Relaxed point defects in Ca2La2AlSi3 (Imm2)

Each is one defect in a periodic cell, named by the atoms that it adds and removes. Nearby atoms may have rearranged, and its site needn't be the most stable one. Unless it was free, the lattice is the bulk crystal's, which may come from another functional.

One Ca vacancy (Al6Ca11La12Si18), relaxed in PBEsol:
47
Lattice="6.7347 4.0144 -5.5064 13.4694 0 0 26.9389 -8.0289 -11.0128" pbc="T T T"
Ca 33.674 -4.02 -15.008
Ca 38.176 -4.023 -14.964
Ca 42.641 -4.023 -14.964
La 31.441 -6.103 -12.567
La 35.907 -6.103 -12.567
La 31.496 -1.886 -12.617
La 35.852 -1.886 -12.617
La 40.408 -6.06 -12.473
La 26.939 -1.967 -12.489
Al 29.218 -4.005 -11.671
Al 33.674 -4.016 -11.744
Al 38.129 -4.005 -11.671
Si 24.656 -6.09 -10.264
Si 29.221 -6.09 -10.264
Si 24.657 -1.924 -10.293
Si 29.221 -1.924 -10.293
Si 33.674 -6.044 -10.229
Si 33.674 -1.987 -10.226
Ca 22.401 -4.012 -9.458
Ca 31.477 -4.012 -9.458
Ca 17.954 0.01 -9.489
Ca 22.454 0.01 -9.489
Ca 26.939 0.009 -9.522
La 15.645 -2.11 -7.133
La 20.204 -2.084 -7.068
La 24.763 -2.11 -7.133
La 15.7 2.085 -7.082
La 20.204 2.096 -7.059
La 24.708 2.085 -7.082
Al 17.918 -0.006 -6.261
Al 22.49 -0.006 -6.261
Si 17.917 -3.992 -6.241
Si 22.491 -3.992 -6.241
Al 13.469 0.007 -6.238
Si 26.939 -4.003 -6.11
Si 17.943 -2.028 -4.773
Si 22.466 -2.028 -4.773
Si 13.469 -2.01 -4.717
Si 8.994 2.019 -4.747
Si 13.469 2.023 -4.719
Si 17.945 2.019 -4.747
Ca 11.233 -0.001 -3.953
Ca 15.706 -0.001 -3.953
Ca 20.204 -0.004 -3.986
Si 2.268 -0.019 -0.693
Si 6.735 -0.006 -0.675
Si 11.202 -0.019 -0.693

One La vacancy (Al6Ca12La11Si18), relaxed in PBEsol:
47
Lattice="6.7347 4.0144 -5.5064 13.4694 0 0 26.9389 -8.0289 -11.0128" pbc="T T T"
Ca 33.674 -4.027 -15.001
Ca 38.164 -4.015 -14.993
Ca 42.653 -4.015 -14.993
La 31.425 -6.109 -12.574
La 35.922 -6.109 -12.574
La 40.408 -6.089 -12.553
La 31.413 -1.912 -12.591
La 35.934 -1.912 -12.591
La 26.939 -1.906 -12.538
Al 33.674 -4.039 -11.809
Al 29.191 -4 -11.731
Al 38.156 -4 -11.731
Si 33.674 -1.981 -10.404
Si 33.674 -6.039 -10.25
Si 24.681 -6.037 -10.246
Si 29.196 -6.037 -10.246
Si 24.666 -1.965 -10.236
Si 29.212 -1.965 -10.236
Ca 26.939 0.104 -9.592
Ca 26.939 -3.984 -9.472
Ca 18.041 -0.042 -9.467
Ca 22.367 -0.042 -9.467
Ca 22.377 -3.956 -9.432
Ca 31.501 -3.956 -9.432
La 15.719 -2.071 -7.056
La 24.689 -2.071 -7.056
La 15.739 2.06 -7.07
La 20.204 2.112 -7.084
La 24.669 2.06 -7.07
Si 26.939 -3.995 -6.263
Al 13.469 0.012 -6.264
Si 17.922 -4.011 -6.163
Si 22.486 -4.011 -6.163
Al 18.011 -0.053 -6.23
Al 22.397 -0.053 -6.23
Si 13.469 -2.033 -4.783
Si 17.862 -2.05 -4.695
Si 22.547 -2.05 -4.695
Si 8.96 2.004 -4.746
Si 13.469 2.027 -4.735
Si 17.979 2.004 -4.746
Ca 20.204 -0.057 -3.966
Ca 11.24 -0.003 -3.959
Ca 15.699 -0.003 -3.959
Si 2.239 -0.005 -0.677
Si 6.735 -0.008 -0.688
Si 11.23 -0.005 -0.677

One Al vacancy (Al5Ca12La12Si18), relaxed in PBEsol:
47
Lattice="6.7347 4.0144 -5.5064 13.4694 0 0 26.9389 -8.0289 -11.0128" pbc="T T T"
Ca 33.674 -4.014 -15.024
Ca 38.166 -4.019 -14.981
Ca 42.65 -4.019 -14.981
La 40.408 -6.091 -12.565
La 26.939 -1.945 -12.604
La 31.451 -6.106 -12.518
La 35.896 -6.106 -12.518
La 31.444 -1.919 -12.537
La 35.903 -1.919 -12.537
Al 29.21 -4.019 -11.742
Al 38.138 -4.019 -11.742
Si 33.674 -6.052 -10.312
Si 24.692 -1.978 -10.254
Si 29.186 -1.978 -10.254
Si 33.674 -1.992 -10.345
Si 24.705 -6.05 -10.218
Si 29.173 -6.05 -10.218
Ca 22.373 -4.016 -9.513
Ca 26.939 -4 -9.478
Ca 31.505 -4.016 -9.513
Ca 17.968 -0.001 -9.495
Ca 22.44 -0.001 -9.495
Ca 26.939 0.001 -9.517
La 15.714 -2.09 -7.077
La 20.204 -2.072 -7.105
La 24.694 -2.09 -7.077
La 11.228 2.1 -7.065
La 15.711 2.1 -7.065
La 20.204 2.083 -7.072
Si 17.962 -4.017 -6.221
Si 22.447 -4.017 -6.221
Si 26.939 -3.978 -6.171
Al 13.469 0.003 -6.249
Al 17.961 0.007 -6.245
Al 22.448 0.007 -6.245
Si 13.469 -2 -4.756
Si 17.959 -2.036 -4.756
Si 22.45 -2.036 -4.756
Si 8.965 2.038 -4.719
Si 13.469 1.999 -4.742
Si 17.974 2.038 -4.719
Ca 11.21 0.005 -3.95
Ca 15.729 0.005 -3.95
Ca 20.204 -0.012 -3.968
Si 2.242 0.005 -0.69
Si 11.228 0.005 -0.69
Si 6.735 -0.035 -0.648

One Si vacancy (Al6Ca12La12Si17), relaxed in PBEsol:
47
Lattice="6.7347 4.0144 -5.5064 13.4694 0 0 26.9389 -8.0289 -11.0128" pbc="T T T"
Ca 33.674 -4.016 -14.964
Ca 38.149 -4.035 -14.986
Ca 42.667 -4.035 -14.986
La 40.408 -6.092 -12.558
La 26.939 -1.942 -12.567
La 31.471 -1.933 -12.557
La 35.876 -1.933 -12.557
La 31.452 -6.085 -12.547
La 35.896 -6.085 -12.547
Al 29.193 -4.016 -11.744
Al 38.154 -4.016 -11.744
Al 33.674 -3.975 -11.569
Si 24.709 -6.052 -10.231
Si 29.168 -6.052 -10.231
Si 33.674 -6.082 -10.226
Si 24.646 -1.977 -10.245
Si 29.232 -1.977 -10.245
Ca 26.939 -3.983 -9.461
Ca 26.939 -0.01 -9.492
Ca 17.978 0.051 -9.532
Ca 22.431 0.051 -9.532
Ca 22.503 -4.11 -9.414
Ca 31.375 -4.11 -9.414
La 15.722 -2.067 -7.094
La 24.687 -2.067 -7.094
La 15.717 2.095 -7.076
La 20.204 2.102 -7.071
La 24.692 2.095 -7.076
La 20.204 -2.12 -7.045
Si 26.939 -3.938 -6.259
Al 17.98 0.003 -6.269
Al 22.428 0.003 -6.269
Si 17.947 -4.022 -6.215
Si 22.461 -4.022 -6.215
Al 13.469 0.021 -6.236
Si 13.469 -2.005 -4.763
Si 17.978 -2.029 -4.761
Si 22.43 -2.029 -4.761
Si 8.964 2.029 -4.741
Si 13.469 2.028 -4.738
Si 17.974 2.029 -4.741
Ca 11.212 0.011 -3.967
Ca 15.727 0.011 -3.967
Ca 20.204 -0.005 -3.96
Si 2.246 0.004 -0.689
Si 6.735 -0.019 -0.674
Si 11.223 0.004 -0.689
